Relaxed structures from a DFT study of Sn on Si's site at the C core of the basal 30° Shockley partial in SiC (P63mc)

They can include metastable forms and reference structures, such as a clean host or a free molecule. Learned potentials proposed many of the starting structures, and made any amorphous part.

The defect in the dipole's cell (C448Si447Sn), relaxed in r2SCAN:
896
Lattice="19.1785 -20.1684 -0.681 18.2296 20.1684 0.7312 0 0 12.3107" pbc="T T T"
Si 11.896 0.266 0.045
Si 20.819 -2.199 0.133
C 15.404 -0.33 0.089
C 17.267 -17.957 0.193
Si 20.831 -17.33 0.198
C 20.897 -5.352 0.242
Si 19.106 -4.728 0.229
C 19.054 -2.833 0.158
C 24.432 -2.799 0.185
Si 15.496 -2.219 0.193
Si 26.208 -2.136 0.197
C 15.551 -15.434 0.286
C 20.884 -15.438 0.251
Si 19.11 -14.807 0.262
C 19.139 -12.911 0.292
C 24.502 -12.913 0.317
Si 15.584 -12.288 0.325
Si 20.922 -12.282 0.294
C 15.593 -10.404 0.325
C 20.931 -10.393 0.305
Si 17.369 -9.772 0.303
Si 22.713 -9.758 0.325
C 17.363 -7.879 0.285
C 22.706 -7.857 0.318
Si 15.584 -7.261 0.298
Si 20.918 -7.242 0.285
C 15.565 -5.376 0.271
Si 13.785 -4.757 0.31
Si 24.473 -4.694 0.279
C 13.747 -2.864 0.275
Si 10.262 -2.325 0.335
C 13.805 -12.904 0.364
C 10.258 -10.393 0.426
C 26.288 -10.396 0.386
Si 12.038 -9.777 0.375
C 12.035 -7.895 0.355
Si 10.255 -7.29 0.416
Si 26.285 -7.208 0.393
C 10.254 -5.42 0.419
C 26.28 -5.297 0.359
Si 28.072 -9.763 0.452
C 28.067 -7.852 0.478
Si 8.483 -4.795 0.497
Si 29.894 -4.698 0.544
C 8.497 -2.922 0.539
C 31.671 -5.35 0.597
C 29.938 -2.801 0.604
Si 8.705 0.238 0.602
C 3.203 -2.863 0.669
Si 4.978 -2.254 0.68
Si 31.75 -2.191 0.69
C 31.876 -0.297 0.837
Si 3.284 0.306 0.81
Si 35.415 0.32 0.837
C 4.977 -0.398 0.918
Si 30.139 0.344 0.91
C 3.425 2.205 0.876
C 8.853 2.118 0.992
C 30.201 2.242 1.026
Si 7.066 2.837 0.964
Si 33.737 2.845 0.962
C 7.102 4.722 1.016
Si 5.303 5.356 0.971
Si 7.114 7.87 1.045
Si 28.479 2.971 1.142
Si 10.701 5.301 1.125
Si 32.016 5.374 1.07
C 10.691 7.216 1.126
C 28.49 4.827 1.163
Si 26.71 5.419 1.24
C 26.709 7.296 1.231
Si 12.474 7.855 1.207
Si 28.488 7.903 1.172
C 12.465 9.755 1.217
Si 24.926 10.396 1.226
C 24.928 12.277 1.222
Si 12.472 12.924 1.249
C 24.998 2.252 1.315
C 12.5 4.686 1.26
C 23.183 4.752 1.322
Si 16.079 5.349 1.328
Si 21.405 5.371 1.343
C 16.053 7.245 1.284
C 21.384 7.263 1.309
Si 17.828 7.874 1.305
Si 23.154 7.894 1.284
C 17.817 9.763 1.292
C 23.149 9.773 1.265
Si 14.249 10.39 1.262
Si 19.596 10.395 1.292
C 14.252 12.291 1.282
C 19.601 12.287 1.3
Si 17.826 12.912 1.308
Si 23.158 12.905 1.268
C 17.849 14.801 1.339
C 23.172 14.789 1.299
Si 16.078 15.437 1.339
Si 21.402 15.418 1.337
Si 25.073 0.353 1.437
C 14.346 2.19 1.423
C 19.709 2.215 1.428
Si 12.529 2.787 1.354
Si 17.921 2.837 1.427
Si 23.224 2.864 1.372
C 17.867 4.726 1.359
C 16.127 17.332 1.4
Si 17.917 17.961 1.417
C 23.343 -0.297 1.526
Si 19.81 0.321 1.535
C 17.995 19.857 1.496
C 18.064 -0.322 1.575
Si 14.462 0.299 1.602
C 19.925 -17.957 1.723
Si 18.162 -17.327 1.741
C 16.397 -2.847 1.732
C 21.731 -2.821 1.695
Si 18.153 -2.21 1.686
Si 23.501 -2.18 1.689
C 12.676 -0.351 1.697
C 18.212 -15.438 1.795
Si 16.444 -14.804 1.825
Si 21.791 -14.812 1.799
C 21.818 -12.912 1.829
Si 18.25 -12.289 1.836
C 18.26 -10.401 1.841
Si 20.038 -9.765 1.84
C 14.696 -7.882 1.846
C 20.031 -7.87 1.826
Si 18.248 -7.252 1.817
C 18.227 -5.364 1.78
C 23.582 -5.332 1.82
Si 16.443 -4.739 1.792
Si 21.782 -4.716 1.775
C 27.206 -2.72 1.816
Si 12.835 -2.235 1.807
C 16.47 -12.912 1.855
Si 12.924 -12.276 1.914
Si 23.606 -12.287 1.854
C 12.928 -10.399 1.906
C 23.609 -10.391 1.871
Si 14.703 -9.772 1.867
Si 25.393 -9.755 1.916
C 25.387 -7.844 1.921
Si 12.915 -7.268 1.882
Si 23.597 -7.227 1.862
C 12.897 -5.382 1.866
Si 11.117 -4.762 1.942
Si 27.19 -4.652 1.904
Si 9.365 -9.778 1.974
C 9.364 -7.903 1.961
Si 7.591 -7.284 2.021
Si 28.965 -7.221 2.035
C 7.6 -5.412 2.045
C 11.075 -2.836 1.95
C 28.975 -5.316 2.052
Si 5.841 -4.765 2.109
Si 7.667 -2.268 2.115
Si 29.05 -2.159 2.144
Si 32.579 -4.722 2.16
C 5.881 -2.88 2.174
C 32.628 -2.825 2.228
Si 2.335 -2.213 2.219
C 7.824 -0.372 2.193
Si 34.427 -2.202 2.266
C 2.381 -0.316 2.314
Si 0.643 0.319 2.326
Si 6.016 0.28 2.32
Si 27.634 0.551 2.347
C 34.515 -0.306 2.365
Si 32.757 0.329 2.402
C 6.127 2.177 2.45
Si 4.343 2.822 2.434
C 29.272 -0.293 2.455
C 32.842 2.219 2.496
C 4.395 4.717 2.49
Si 9.786 2.731 2.623
Si 31.09 2.861 2.566
C 9.794 4.651 2.63
C 31.124 4.75 2.615
Si 8.008 5.33 2.571
C 8.012 7.237 2.592
C 27.619 2.369 2.705
Si 29.369 5.418 2.694
C 29.377 7.295 2.703
Si 9.796 7.857 2.656
C 9.789 9.761 2.681
Si 11.571 10.395 2.747
Si 25.851 2.918 2.825
C 25.827 4.79 2.798
Si 13.398 5.33 2.801
Si 24.054 5.396 2.845
C 13.376 7.232 2.762
C 24.043 7.28 2.82
Si 15.155 7.866 2.811
Si 20.494 7.882 2.846
Si 25.818 7.901 2.776
C 15.144 9.758 2.807
C 20.486 9.767 2.829
C 25.816 9.775 2.758
Si 16.925 10.392 2.829
Si 22.262 10.399 2.808
C 11.569 12.302 2.773
C 16.93 12.289 2.842
C 22.266 12.287 2.809
Si 15.151 12.914 2.831
Si 20.493 12.909 2.84
C 11.611 2.137 2.896
C 22.358 2.23 2.93
C 15.193 4.714 2.868
C 20.528 4.735 2.893
Si 18.747 5.36 2.89
C 18.721 7.254 2.85
C 15.175 14.807 2.862
C 20.512 14.794 2.871
Si 18.744 15.431 2.888
C 18.785 17.325 2.947
C 26.054 -0.246 2.99
Si 22.447 0.335 3.046
C 17.041 2.206 2.975
Si 15.243 2.824 2.95
Si 20.578 2.847 2.952
C 15.41 -0.335 3.133
C 20.702 -0.311 3.093
Si 17.155 0.31 3.089
C 19.052 -2.834 3.239
Si 20.816 -2.198 3.213
C 17.265 -17.956 3.27
Si 20.833 -17.333 3.273
C 20.887 -15.442 3.328
Si 19.112 -14.808 3.338
C 15.565 -5.377 3.345
C 20.897 -5.352 3.321
Si 19.106 -4.728 3.308
C 13.748 -2.868 3.332
C 24.448 -2.786 3.262
Si 15.496 -2.223 3.258
Si 26.236 -2.116 3.281
Si 11.798 0.255 3.293
C 15.551 -15.434 3.363
C 13.806 -12.904 3.442
C 19.141 -12.913 3.369
C 24.5 -12.919 3.394
Si 15.584 -12.288 3.401
Si 20.925 -12.288 3.37
C 15.593 -10.404 3.4
C 20.932 -10.396 3.381
Si 17.369 -9.772 3.38
Si 22.713 -9.76 3.403
C 12.035 -7.895 3.432
C 17.363 -7.879 3.361
C 22.705 -7.86 3.396
Si 15.584 -7.262 3.376
Si 20.918 -7.242 3.363
C 26.282 -5.297 3.435
Si 13.786 -4.759 3.383
Si 24.479 -4.688 3.356
C 10.257 -10.392 3.505
C 26.287 -10.397 3.465
Si 12.037 -9.776 3.451
Si 28.071 -9.764 3.53
Si 10.254 -7.29 3.484
Si 26.285 -7.208 3.47
C 10.25 -5.42 3.49
C 28.067 -7.852 3.555
Si 8.478 -4.796 3.583
Si 29.892 -4.699 3.626
C 8.478 -2.922 3.644
Si 10.232 -2.319 3.595
C 31.67 -5.35 3.675
C 3.217 -2.848 3.736
C 29.933 -2.803 3.694
Si 4.999 -2.228 3.723
Si 31.744 -2.187 3.774
C 5.076 -0.331 3.818
Si 3.319 0.309 3.841
Si 8.596 0.261 3.84
C 31.855 -0.293 3.932
Si 35.41 0.321 3.918
Si 30.098 0.353 4.005
C 3.425 2.201 3.952
Si 7.039 2.806 4.029
Si 33.736 2.847 4.039
Si 5.301 5.347 4.046
C 8.815 2.139 4.087
C 30.203 2.24 4.11
C 7.085 4.7 4.08
Si 32.017 5.375 4.147
Si 7.112 7.868 4.122
C 10.222 -0.508 4.156
Si 28.473 2.928 4.229
C 28.485 4.803 4.245
Si 10.703 5.3 4.199
C 10.693 7.215 4.203
C 12.506 4.689 4.331
Si 26.712 5.414 4.319
C 26.71 7.293 4.309
Si 12.475 7.854 4.285
Si 28.487 7.905 4.25
C 12.465 9.755 4.295
C 23.149 9.773 4.342
Si 14.249 10.39 4.34
Si 24.926 10.396 4.304
C 24.928 12.276 4.299
Si 12.471 12.924 4.326
Si 23.157 12.901 4.345
C 24.998 2.261 4.39
Si 12.541 2.796 4.426
Si 23.225 2.865 4.447
C 17.866 4.724 4.437
C 23.182 4.753 4.399
Si 16.078 5.348 4.406
Si 21.405 5.372 4.42
C 16.053 7.244 4.362
C 21.384 7.263 4.387
Si 17.828 7.874 4.382
Si 23.154 7.894 4.361
C 17.817 9.763 4.37
Si 19.596 10.395 4.37
C 14.252 12.29 4.36
C 19.601 12.288 4.378
Si 17.825 12.912 4.386
C 17.849 14.801 4.418
C 23.171 14.782 4.374
Si 16.077 15.436 4.416
Si 21.408 15.426 4.411
Si 25.113 0.37 4.498
C 14.361 2.191 4.495
C 19.706 2.215 4.507
Si 17.918 2.835 4.505
C 16.126 17.332 4.478
Si 17.913 17.962 4.496
C 23.364 -0.288 4.587
Si 19.8 0.32 4.614
C 17.985 19.858 4.58
C 12.851 -0.367 4.75
C 18.046 -0.32 4.655
Si 14.541 0.297 4.662
C 19.93 -17.961 4.8
Si 18.164 -17.33 4.818
C 16.387 -2.843 4.81
C 21.735 -2.819 4.77
Si 18.146 -2.209 4.764
Si 23.506 -2.173 4.762
C 18.214 -15.44 4.872
Si 16.445 -14.805 4.903
Si 21.789 -14.81 4.878
C 16.47 -12.912 4.933
C 21.817 -12.912 4.908
Si 18.251 -12.289 4.913
Si 23.606 -12.291 4.931
C 18.259 -10.401 4.918
C 23.61 -10.393 4.949
Si 14.708 -9.778 4.944
Si 20.038 -9.767 4.917
C 14.707 -7.894 4.924
C 20.03 -7.871 4.903
Si 18.247 -7.252 4.894
Si 23.597 -7.227 4.938
C 12.93 -5.42 4.943
C 18.224 -5.364 4.858
C 23.583 -5.332 4.894
Si 16.438 -4.738 4.87
Si 21.785 -4.715 4.852
C 27.197 -2.73 4.897
Si 12.877 -2.263 4.879
Si 12.924 -12.275 4.991
C 12.929 -10.398 4.983
Si 25.393 -9.754 4.993
C 9.366 -7.894 5.039
C 25.388 -7.843 4.998
Si 12.931 -7.288 4.96
Si 11.156 -4.84 5.016
Si 27.188 -4.656 4.982
C 11.171 -3.01 5.017
Si 9.366 -9.774 5.052
Si 7.588 -7.283 5.099
Si 28.965 -7.223 5.113
C 7.591 -5.411 5.123
C 28.972 -5.32 5.13
Si 5.828 -4.765 5.181
Si 32.58 -4.724 5.237
C 5.845 -2.879 5.24
Si 7.603 -2.256 5.196
Si 29.02 -2.147 5.223
C 32.631 -2.828 5.303
Si 2.349 -2.212 5.292
Si 34.426 -2.202 5.343
C 7.616 -0.36 5.293
C 2.425 -0.316 5.37
C 34.515 -0.307 5.441
Si 0.663 0.316 5.394
Si 5.928 0.301 5.366
C 29.159 -0.262 5.516
Si 32.766 0.331 5.471
C 6.103 2.189 5.53
Si 4.333 2.831 5.514
C 32.845 2.221 5.574
Si 31.094 2.864 5.641
C 4.389 4.721 5.569
Si 8.004 5.314 5.64
Si 9.803 2.741 5.689
C 9.799 4.655 5.705
C 31.125 4.752 5.692
C 8.009 7.226 5.665
Si 9.795 7.852 5.732
C 27.59 2.373 5.778
Si 29.371 5.42 5.763
C 13.376 7.23 5.84
C 29.377 7.296 5.777
C 9.787 9.758 5.759
C 25.817 9.776 5.835
Si 11.57 10.394 5.824
C 10.248 -0.517 5.898
Si 25.837 2.928 5.9
C 15.192 4.713 5.948
C 25.822 4.797 5.877
Si 13.396 5.327 5.881
Si 24.051 5.399 5.922
C 18.722 7.253 5.928
C 24.042 7.283 5.898
Si 15.155 7.865 5.889
Si 20.494 7.882 5.923
Si 25.818 7.902 5.853
C 15.143 9.758 5.885
C 20.486 9.767 5.907
Si 16.925 10.392 5.907
Si 22.262 10.398 5.886
C 11.569 12.301 5.85
C 16.93 12.288 5.92
C 22.266 12.285 5.887
Si 15.151 12.914 5.908
Si 20.494 12.911 5.916
C 15.176 14.805 5.939
C 20.515 14.798 5.946
C 25.947 -0.284 6.046
C 11.642 2.154 5.956
C 22.361 2.23 6.007
Si 15.239 2.823 6.03
Si 20.58 2.846 6.029
C 20.529 4.735 5.97
Si 18.747 5.359 5.967
Si 18.747 15.433 5.965
C 18.792 17.329 6.022
Si 22.459 0.336 6.114
Si 27.588 0.555 6.142
C 17.039 2.206 6.057
C 15.401 -0.331 6.241
C 20.71 -0.311 6.165
Si 11.873 0.264 6.201
Si 17.15 0.311 6.186
C 17.265 -17.957 6.348
C 19.054 -2.834 6.313
C 24.432 -2.799 6.341
Si 15.495 -2.22 6.347
Si 20.819 -2.199 6.288
Si 20.833 -17.334 6.353
C 15.55 -15.434 6.441
C 20.887 -15.442 6.406
Si 19.112 -14.809 6.416
C 19.141 -12.913 6.447
Si 20.925 -12.288 6.448
C 17.363 -7.879 6.44
Si 20.918 -7.242 6.439
C 15.564 -5.376 6.426
C 20.898 -5.352 6.397
Si 19.106 -4.728 6.384
Si 24.473 -4.694 6.434
C 13.746 -2.864 6.428
Si 26.208 -2.136 6.352
C 13.805 -12.904 6.519
C 24.503 -12.923 6.472
Si 15.584 -12.288 6.48
C 15.593 -10.404 6.48
C 20.932 -10.396 6.459
C 26.287 -10.397 6.54
Si 12.037 -9.776 6.53
Si 17.369 -9.772 6.458
Si 22.713 -9.759 6.48
C 12.035 -7.895 6.511
C 22.706 -7.858 6.473
Si 15.583 -7.261 6.454
Si 26.284 -7.208 6.548
C 26.28 -5.297 6.514
Si 13.784 -4.758 6.465
Si 10.253 -2.322 6.489
C 10.258 -10.393 6.582
Si 28.071 -9.764 6.607
C 28.066 -7.852 6.633
Si 10.254 -7.289 6.571
C 10.252 -5.417 6.574
Si 8.481 -4.791 6.648
Si 29.894 -4.698 6.699
C 8.49 -2.912 6.686
Si 8.67 0.245 6.743
C 31.671 -5.35 6.752
C 3.216 -2.85 6.819
C 29.937 -2.801 6.759
Si 4.997 -2.23 6.797
Si 31.75 -2.191 6.845
C 5.067 -0.334 6.875
Si 3.316 0.307 6.927
C 31.875 -0.297 6.993
Si 35.408 0.321 6.991
C 3.424 2.2 7.032
Si 30.139 0.345 7.066
C 8.851 2.114 7.146
Si 7.053 2.789 7.099
Si 33.736 2.846 7.117
Si 5.304 5.341 7.123
C 30.2 2.243 7.181
C 7.093 4.689 7.155
Si 32.016 5.375 7.225
Si 7.112 7.869 7.196
Si 28.479 2.971 7.298
C 28.49 4.827 7.319
Si 10.703 5.3 7.279
C 10.693 7.215 7.28
Si 28.488 7.903 7.327
C 12.501 4.685 7.414
Si 26.71 5.419 7.396
C 16.053 7.245 7.439
C 26.708 7.296 7.387
Si 12.475 7.854 7.362
Si 23.154 7.894 7.439
C 12.465 9.755 7.372
C 17.817 9.763 7.448
C 23.149 9.773 7.42
Si 14.249 10.39 7.417
Si 19.596 10.395 7.447
Si 24.926 10.395 7.382
C 14.252 12.29 7.437
C 24.928 12.275 7.376
Si 12.472 12.924 7.404
Si 23.157 12.901 7.422
C 24.998 2.252 7.471
Si 12.529 2.787 7.509
Si 23.224 2.864 7.527
C 17.867 4.725 7.514
C 23.183 4.752 7.477
Si 16.079 5.349 7.483
Si 21.405 5.371 7.498
C 21.384 7.262 7.465
Si 17.829 7.874 7.46
C 19.601 12.288 7.453
Si 17.825 12.912 7.463
C 17.848 14.801 7.493
C 23.171 14.781 7.451
Si 16.077 15.436 7.493
Si 21.408 15.425 7.49
Si 25.073 0.353 7.592
C 14.346 2.189 7.577
C 19.709 2.215 7.583
Si 17.921 2.837 7.582
C 16.125 17.332 7.554
Si 17.913 17.962 7.57
C 17.984 19.857 7.645
C 18.064 -0.322 7.729
C 23.343 -0.297 7.682
Si 19.81 0.32 7.69
Si 18.153 -2.21 7.84
Si 23.501 -2.18 7.845
C 12.674 -0.353 7.845
Si 14.46 0.298 7.753
C 19.926 -17.959 7.877
Si 18.163 -17.328 7.895
C 18.213 -15.439 7.949
C 18.227 -5.364 7.935
Si 16.443 -4.74 7.947
Si 21.782 -4.716 7.931
C 16.397 -2.847 7.886
C 21.731 -2.821 7.85
Si 16.444 -14.805 7.98
Si 21.792 -14.813 7.955
C 16.47 -12.913 8.01
C 21.819 -12.913 7.986
Si 18.251 -12.289 7.99
Si 23.606 -12.287 8.006
C 18.26 -10.401 7.995
C 23.609 -10.391 8.025
Si 14.703 -9.772 8.022
Si 20.038 -9.765 7.993
C 14.696 -7.882 8.002
C 20.031 -7.87 7.98
Si 12.915 -7.268 8.038
Si 18.248 -7.252 7.972
Si 23.597 -7.227 8.017
C 12.897 -5.382 8.021
C 23.582 -5.332 7.975
C 27.206 -2.72 7.972
Si 12.834 -2.236 7.96
Si 12.924 -12.276 8.069
C 12.928 -10.399 8.061
Si 9.365 -9.778 8.129
Si 25.393 -9.755 8.07
C 9.364 -7.903 8.115
C 25.387 -7.844 8.076
Si 11.117 -4.762 8.096
Si 27.19 -4.652 8.059
C 11.074 -2.837 8.101
Si 7.59 -7.284 8.175
Si 28.965 -7.221 8.19
C 7.6 -5.411 8.196
C 28.975 -5.316 8.207
Si 5.84 -4.766 8.252
Si 32.579 -4.722 8.315
C 5.88 -2.881 8.302
Si 7.667 -2.27 8.268
Si 29.05 -2.158 8.3
C 7.826 -0.374 8.345
C 32.628 -2.825 8.383
Si 2.334 -2.216 8.365
Si 34.427 -2.202 8.421
C 2.38 -0.319 8.428
Si 6.018 0.277 8.384
C 34.515 -0.306 8.521
Si 0.643 0.318 8.462
Si 27.634 0.55 8.503
C 29.272 -0.293 8.611
Si 32.757 0.329 8.558
C 6.127 2.171 8.61
Si 4.345 2.82 8.588
C 4.396 4.716 8.647
C 32.842 2.219 8.652
Si 31.09 2.861 8.722
Si 8.009 5.33 8.71
C 8.012 7.237 8.737
Si 9.787 2.73 8.775
C 9.796 4.651 8.781
C 31.124 4.75 8.77
Si 29.369 5.418 8.85
Si 9.796 7.857 8.808
C 9.789 9.761 8.836
C 27.619 2.369 8.861
C 13.376 7.232 8.917
C 29.377 7.295 8.858
Si 25.818 7.901 8.932
C 25.816 9.775 8.913
Si 11.571 10.395 8.902
C 11.569 12.302 8.928
Si 25.851 2.918 8.98
C 15.194 4.714 9.023
C 20.528 4.735 9.049
C 25.827 4.79 8.953
Si 13.398 5.33 8.955
Si 18.747 5.36 9.045
Si 24.054 5.396 9
C 18.721 7.254 9.006
C 24.043 7.28 8.976
Si 15.155 7.866 8.967
Si 20.494 7.882 9.001
C 15.144 9.758 8.962
C 20.485 9.767 8.984
Si 16.925 10.392 8.984
Si 22.262 10.399 8.964
C 16.93 12.289 8.997
C 22.266 12.286 8.965
Si 15.151 12.914 8.986
Si 20.493 12.908 8.992
C 15.175 14.807 9.017
C 20.511 14.793 9.021
Si 18.744 15.431 9.041
C 26.054 -0.246 9.146
C 11.615 2.136 9.051
C 17.042 2.206 9.13
C 22.357 2.23 9.085
Si 15.244 2.824 9.105
Si 20.578 2.847 9.108
C 18.784 17.324 9.097
C 20.701 -0.311 9.248
Si 17.156 0.31 9.243
Si 22.447 0.335 9.202
C 15.413 -0.335 9.284
C 17.267 -17.957 9.425
Si 20.835 -17.333 9.429
C 19.052 -2.833 9.394
C 24.448 -2.786 9.417
Si 15.496 -2.223 9.412
Si 20.816 -2.198 9.368
Si 26.236 -2.116 9.436
Si 11.816 0.254 9.446
C 15.551 -15.434 9.518
C 20.886 -15.44 9.484
Si 19.111 -14.808 9.493
C 19.14 -12.912 9.524
C 24.5 -12.91 9.548
Si 20.922 -12.283 9.524
C 20.931 -10.393 9.535
Si 17.369 -9.772 9.534
C 17.363 -7.879 9.516
Si 15.584 -7.262 9.531
Si 20.918 -7.242 9.518
C 15.566 -5.377 9.501
C 20.896 -5.352 9.477
Si 13.786 -4.76 9.538
Si 19.105 -4.728 9.463
Si 24.479 -4.688 9.511
C 13.748 -2.869 9.485
C 13.806 -12.904 9.597
Si 15.585 -12.288 9.556
C 15.593 -10.404 9.555
C 26.288 -10.396 9.618
Si 12.038 -9.777 9.607
Si 22.713 -9.759 9.557
C 12.035 -7.896 9.588
C 22.705 -7.859 9.551
Si 10.255 -7.292 9.639
Si 26.285 -7.208 9.625
C 10.252 -5.422 9.644
C 26.282 -5.297 9.59
C 10.257 -10.391 9.66
Si 28.072 -9.763 9.685
C 28.067 -7.852 9.71
Si 8.481 -4.8 9.734
Si 10.24 -2.321 9.747
C 31.671 -5.35 9.83
Si 29.892 -4.699 9.782
C 8.485 -2.93 9.792
C 29.934 -2.803 9.849
Si 4.978 -2.264 9.838
C 4.984 -0.402 9.767
C 3.202 -2.866 9.886
Si 31.745 -2.187 9.93
Si 3.287 0.301 9.954
Si 8.632 0.256 9.982
C 31.856 -0.293 10.089
Si 35.416 0.32 10.072
C 3.432 2.2 10.109
Si 30.099 0.352 10.161
C 8.816 2.142 10.241
Si 33.737 2.846 10.194
Si 7.054 2.854 10.172
C 7.094 4.735 10.221
Si 5.3 5.36 10.199
C 10.257 -0.508 10.295
C 30.203 2.24 10.265
Si 32.017 5.374 10.302
Si 7.113 7.87 10.274
Si 28.473 2.928 10.384
C 28.486 4.803 10.4
Si 10.703 5.301 10.353
C 10.692 7.216 10.357
Si 12.474 7.854 10.44
Si 28.487 7.905 10.405
C 12.465 9.755 10.45
C 24.998 2.261 10.545
C 12.506 4.69 10.486
Si 26.712 5.414 10.474
C 16.052 7.244 10.518
C 21.384 7.263 10.542
C 26.71 7.293 10.464
Si 17.828 7.874 10.538
Si 23.154 7.894 10.516
C 17.817 9.763 10.525
C 23.15 9.774 10.498
Si 14.249 10.39 10.495
Si 19.596 10.395 10.525
Si 24.927 10.397 10.459
C 14.252 12.291 10.515
C 19.601 12.287 10.531
C 24.929 12.278 10.454
Si 12.472 12.924 10.482
Si 17.826 12.912 10.541
Si 23.158 12.905 10.5
C 23.172 14.789 10.526
C 14.364 2.192 10.649
Si 12.544 2.797 10.58
Si 23.225 2.866 10.602
C 17.866 4.724 10.592
C 23.182 4.753 10.554
Si 16.078 5.348 10.562
Si 21.405 5.372 10.575
C 17.849 14.801 10.572
Si 16.078 15.436 10.571
Si 21.4 15.417 10.564
C 16.128 17.332 10.632
Si 17.917 17.961 10.649
C 23.364 -0.288 10.742
Si 25.113 0.37 10.653
C 19.706 2.215 10.662
Si 17.918 2.835 10.661
C 17.995 19.857 10.729
C 18.046 -0.32 10.811
Si 14.553 0.298 10.817
Si 19.8 0.32 10.77
C 21.735 -2.819 10.925
Si 18.146 -2.209 10.919
Si 23.506 -2.173 10.917
C 12.869 -0.366 10.904
C 19.932 -17.962 10.955
Si 18.165 -17.33 10.973
C 18.214 -15.44 11.028
Si 21.777 -14.79 11.033
Si 18.246 -7.252 11.05
C 18.223 -5.363 11.013
C 23.583 -5.332 11.049
Si 16.438 -4.738 11.025
Si 21.784 -4.715 11.007
C 16.386 -2.843 10.965
Si 12.882 -2.262 11.035
Si 16.445 -14.806 11.058
C 16.47 -12.912 11.088
C 21.81 -12.898 11.063
Si 12.924 -12.275 11.146
Si 18.25 -12.289 11.068
Si 23.604 -12.285 11.086
C 12.93 -10.398 11.139
C 18.259 -10.401 11.073
C 23.609 -10.389 11.104
Si 14.708 -9.778 11.1
Si 20.038 -9.765 11.072
Si 25.394 -9.754 11.148
C 14.708 -7.895 11.079
C 20.03 -7.87 11.058
Si 12.932 -7.289 11.115
Si 23.598 -7.227 11.093
C 12.932 -5.422 11.098
Si 27.188 -4.656 11.138
C 27.197 -2.73 11.053
Si 9.366 -9.773 11.207
C 9.365 -7.893 11.194
C 25.388 -7.843 11.154
Si 11.158 -4.843 11.17
C 11.175 -3.014 11.171
Si 7.587 -7.28 11.255
Si 28.965 -7.223 11.268
C 7.589 -5.406 11.278
C 28.972 -5.32 11.285
Si 5.826 -4.753 11.337
Si 7.625 -2.278 11.35
Si 32.581 -4.723 11.392
C 5.838 -2.854 11.394
Si 2.35 -2.22 11.447
Si 29.021 -2.147 11.378
C 7.753 -0.42 11.443
C 32.634 -2.828 11.459
Si 34.429 -2.202 11.498
C 2.437 -0.32 11.524
Si 0.67 0.314 11.549
Sn 5.871 0.336 11.507
C 34.522 -0.307 11.596
Si 32.77 0.331 11.626
C 29.159 -0.262 11.671
C 32.846 2.221 11.729
C 6.118 2.407 11.705
Si 4.319 2.889 11.675
C 4.371 4.763 11.725
Si 9.807 2.743 11.844
Si 31.095 2.863 11.796
C 31.126 4.751 11.847
Si 8.008 5.328 11.796
C 8.011 7.235 11.821
C 27.59 2.373 11.934
C 9.8 4.658 11.86
Si 29.371 5.42 11.919
C 29.378 7.296 11.933
Si 9.796 7.856 11.888
C 9.789 9.761 11.914
C 25.822 4.797 12.033
Si 13.395 5.327 12.037
C 13.375 7.23 11.996
Si 15.154 7.865 12.045
Si 25.818 7.902 12.009
C 15.143 9.758 12.04
C 25.816 9.777 11.99
Si 11.571 10.395 11.979
Si 22.262 10.399 12.042
C 11.569 12.302 12.006
C 22.267 12.288 12.043
C 10.285 -0.521 12.064
C 11.647 2.155 12.111
Si 25.837 2.928 12.055
C 15.192 4.713 12.104
C 20.529 4.735 12.126
Si 18.747 5.36 12.123
Si 24.051 5.399 12.078
C 18.722 7.254 12.083
C 24.042 7.283 12.053
Si 20.494 7.882 12.079
C 20.486 9.768 12.062
Si 16.925 10.392 12.062
C 16.93 12.288 12.075
Si 15.152 12.914 12.064
Si 20.493 12.907 12.072
C 15.177 14.806 12.095
C 20.513 14.791 12.102
Si 18.746 15.432 12.12
C 25.947 -0.284 12.202
C 17.039 2.206 12.213
C 22.361 2.23 12.162
Si 15.24 2.824 12.186
Si 20.58 2.847 12.185
C 18.792 17.327 12.178
C 20.71 -0.311 12.321
Si 17.152 0.311 12.343
Si 22.459 0.336 12.269
Si 27.588 0.555 12.297
